Relaxed structures from a DFT study of these cases:
- Ti (P63/mmc)
- pseudomorphic Ti on Ta(100)

They can include metastable forms and reference structures, such as a clean host or a free molecule. Learned potentials proposed many of the starting structures, and made any amorphous part.

Whole layers (Ta10Ti), relaxed in r2SCAN+rVV10 with the first 2 atoms held:
11
Lattice="3.2942 0 0 0 3.2942 0 0 0 36.8" pbc="T T F"
Ta 0 0 2
Ta 1.647 1.647 3.647
Ta 0 0 5.257
Ta 1.647 1.647 6.946
Ta 0 0 8.587
Ta 1.647 1.647 10.234
Ta 0 0 11.89
Ta 1.647 1.647 13.539
Ta 0 0 15.205
Ta 1.647 1.647 16.834
Ti 0 0 18.334

Whole layers (Ta10Ti), relaxed in PBEsol with the first 2 atoms held:
11
Lattice="3.2815 0 0 0 3.2815 0 0 0 36.6579" pbc="T T F"
Ta 0 0 1.992
Ta 1.641 1.641 3.633
Ta 0 0 5.235
Ta 1.641 1.641 6.918
Ta 0 0 8.545
Ta 1.641 1.641 10.186
Ta 0 0 11.836
Ta 1.641 1.641 13.471
Ta 0 0 15.134
Ta 1.641 1.641 16.753
Ti 0 0 18.231

Whole layers (Ta10Ti), relaxed in rev-vdW-DF2 with the first 2 atoms held:
11
Lattice="3.3005 0 0 0 3.3005 0 0 0 36.8703" pbc="T T F"
Ta 0 0 2.004
Ta 1.65 1.65 3.654
Ta 0 0 5.268
Ta 1.65 1.65 6.96
Ta 0 0 8.596
Ta 1.65 1.65 10.247
Ta 0 0 11.906
Ta 1.65 1.65 13.551
Ta 0 0 15.223
Ta 1.65 1.65 16.853
Ti 0 0 18.341

Whole layers (Ta10Ti), relaxed in RPBE with the first 2 atoms held:
11
Lattice="3.3392 0 0 0 3.3392 0 0 0 37.3027" pbc="T T F"
Ta 0 0 2.027
Ta 1.67 1.67 3.697
Ta 0 0 5.33
Ta 1.67 1.67 7.04
Ta 0 0 8.7
Ta 1.67 1.67 10.37
Ta 0 0 12.049
Ta 1.67 1.67 13.717
Ta 0 0 15.407
Ta 1.67 1.67 17.056
Ti 0 0 18.568

Whole layers (Ta10Ti2), relaxed in r2SCAN+rVV10 with the first 2 atoms held:
12
Lattice="3.2942 0 0 0 3.2942 0 0 0 36.8" pbc="T T F"
Ta 0 0 2
Ta 1.647 1.647 3.647
Ta 0 0 5.259
Ta 1.647 1.647 6.945
Ta 0 0 8.584
Ta 1.647 1.647 10.232
Ta 0 0 11.881
Ta 1.647 1.647 13.54
Ta 0 0 15.193
Ta 1.647 1.647 16.811
Ti 0 0 18.409
Ti 1.647 1.647 19.908

Whole layers (Ta10Ti2), relaxed in PBEsol with the first 2 atoms held:
12
Lattice="3.2815 0 0 0 3.2815 0 0 0 36.6579" pbc="T T F"
Ta 0 0 1.992
Ta 1.641 1.641 3.633
Ta 0 0 5.237
Ta 1.641 1.641 6.916
Ta 0 0 8.539
Ta 1.641 1.641 10.182
Ta 0 0 11.824
Ta 1.641 1.641 13.47
Ta 0 0 15.116
Ta 1.641 1.641 16.736
Ti 0 0 18.305
Ti 1.641 1.641 19.774

Whole layers (Ta10Ti2), relaxed in rev-vdW-DF2 with the first 2 atoms held:
12
Lattice="3.3005 0 0 0 3.3005 0 0 0 36.8703" pbc="T T F"
Ta 0 0 2.004
Ta 1.65 1.65 3.654
Ta 0 0 5.27
Ta 1.65 1.65 6.958
Ta 0 0 8.59
Ta 1.65 1.65 10.243
Ta 0 0 11.895
Ta 1.65 1.65 13.549
Ta 0 0 15.206
Ta 1.65 1.65 16.837
Ti 0 0 18.415
Ti 1.65 1.65 19.892

Whole layers (Ta10Ti2), relaxed in RPBE with the first 2 atoms held:
12
Lattice="3.3392 0 0 0 3.3392 0 0 0 37.3027" pbc="T T F"
Ta 0 0 2.027
Ta 1.67 1.67 3.697
Ta 0 0 5.332
Ta 1.67 1.67 7.039
Ta 0 0 8.696
Ta 1.67 1.67 10.368
Ta 0 0 12.039
Ta 1.67 1.67 13.716
Ta 0 0 15.394
Ta 1.67 1.67 17.037
Ti 0 0 18.651
Ti 1.67 1.67 20.161

Whole layers (Ta10Ti3, net moment 2.4 μB), relaxed in r2SCAN+rVV10 with the first 2 atoms held:
13
Lattice="3.2942 0 0 0 3.2942 0 0 0 36.8" pbc="T T F"
Ta 0 0 2
Ta 1.647 1.647 3.647
Ta 0 0 5.257
Ta 1.647 1.647 6.946
Ta 0 0 8.587
Ta 1.647 1.647 10.229
Ta 0 0 11.884
Ta 1.647 1.647 13.541
Ta 0 0 15.183
Ta 1.647 1.647 16.807
Ti 0 0 18.439
Ti 1.647 1.647 20.003
Ti 0 0 21.5

Whole layers (Ta10Ti3), relaxed in PBEsol with the first 2 atoms held:
13
Lattice="3.2815 0 0 0 3.2815 0 0 0 36.6579" pbc="T T F"
Ta 0 0 1.992
Ta 1.641 1.641 3.633
Ta 0 0 5.235
Ta 1.641 1.641 6.919
Ta 0 0 8.543
Ta 1.641 1.641 10.178
Ta 0 0 11.831
Ta 1.641 1.641 13.466
Ta 0 0 15.111
Ta 1.641 1.641 16.737
Ti 0 0 18.314
Ti 1.641 1.641 19.836
Ti 0 0 21.287

Whole layers (Ta10Ti3), relaxed in rev-vdW-DF2 with the first 2 atoms held:
13
Lattice="3.3005 0 0 0 3.3005 0 0 0 36.8703" pbc="T T F"
Ta 0 0 2.004
Ta 1.65 1.65 3.654
Ta 0 0 5.267
Ta 1.65 1.65 6.96
Ta 0 0 8.593
Ta 1.65 1.65 10.238
Ta 0 0 11.9
Ta 1.65 1.65 13.545
Ta 0 0 15.2
Ta 1.65 1.65 16.837
Ti 0 0 18.422
Ti 1.65 1.65 19.946
Ti 0 0 21.404

Whole layers (Ta10Ti3), relaxed in RPBE with the first 2 atoms held:
13
Lattice="3.3392 0 0 0 3.3392 0 0 0 37.3027" pbc="T T F"
Ta 0 0 2.027
Ta 1.67 1.67 3.697
Ta 0 0 5.33
Ta 1.67 1.67 7.04
Ta 0 0 8.697
Ta 1.67 1.67 10.365
Ta 0 0 12.043
Ta 1.67 1.67 13.712
Ta 0 0 15.388
Ta 1.67 1.67 17.036
Ti 0 0 18.653
Ti 1.67 1.67 20.242
Ti 0 0 21.738

Whole layers (Ta10Ti), relaxed in r2SCAN+rVV10 with the first 2 atoms held:
11
Lattice="3.2942 0 0 0 3.2942 0 0 0 36.8" pbc="T T F"
Ta 0 0 2
Ta 1.647 1.647 3.647
Ta 0 0 5.257
Ta 1.647 1.647 6.949
Ta 0 0 8.586
Ta 1.647 1.647 10.23
Ta 0 0 11.894
Ta 1.647 1.647 13.538
Ta 0 0 15.212
Ti 1.647 1.647 16.815
Ta 0 0 18.228

Whole layers (Ta10Ti), relaxed in PBEsol with the first 2 atoms held:
11
Lattice="3.2815 0 0 0 3.2815 0 0 0 36.6579" pbc="T T F"
Ta 0 0 1.992
Ta 1.641 1.641 3.633
Ta 0 0 5.235
Ta 1.641 1.641 6.921
Ta 0 0 8.544
Ta 1.641 1.641 10.184
Ta 0 0 11.842
Ta 1.641 1.641 13.472
Ta 0 0 15.139
Ti 1.641 1.641 16.737
Ta 0 0 18.128

Whole layers (Ta10Ti), relaxed in rev-vdW-DF2 with the first 2 atoms held:
11
Lattice="3.3005 0 0 0 3.3005 0 0 0 36.8703" pbc="T T F"
Ta 0 0 2.004
Ta 1.65 1.65 3.654
Ta 0 0 5.268
Ta 1.65 1.65 6.963
Ta 0 0 8.596
Ta 1.65 1.65 10.245
Ta 0 0 11.913
Ta 1.65 1.65 13.552
Ta 0 0 15.228
Ti 1.65 1.65 16.835
Ta 0 0 18.236

Whole layers (Ta10Ti), relaxed in RPBE with the first 2 atoms held:
11
Lattice="3.3392 0 0 0 3.3392 0 0 0 37.3027" pbc="T T F"
Ta 0 0 2.027
Ta 1.67 1.67 3.697
Ta 0 0 5.33
Ta 1.67 1.67 7.042
Ta 0 0 8.699
Ta 1.67 1.67 10.367
Ta 0 0 12.053
Ta 1.67 1.67 13.717
Ta 0 0 15.411
Ti 1.67 1.67 17.042
Ta 0 0 18.46
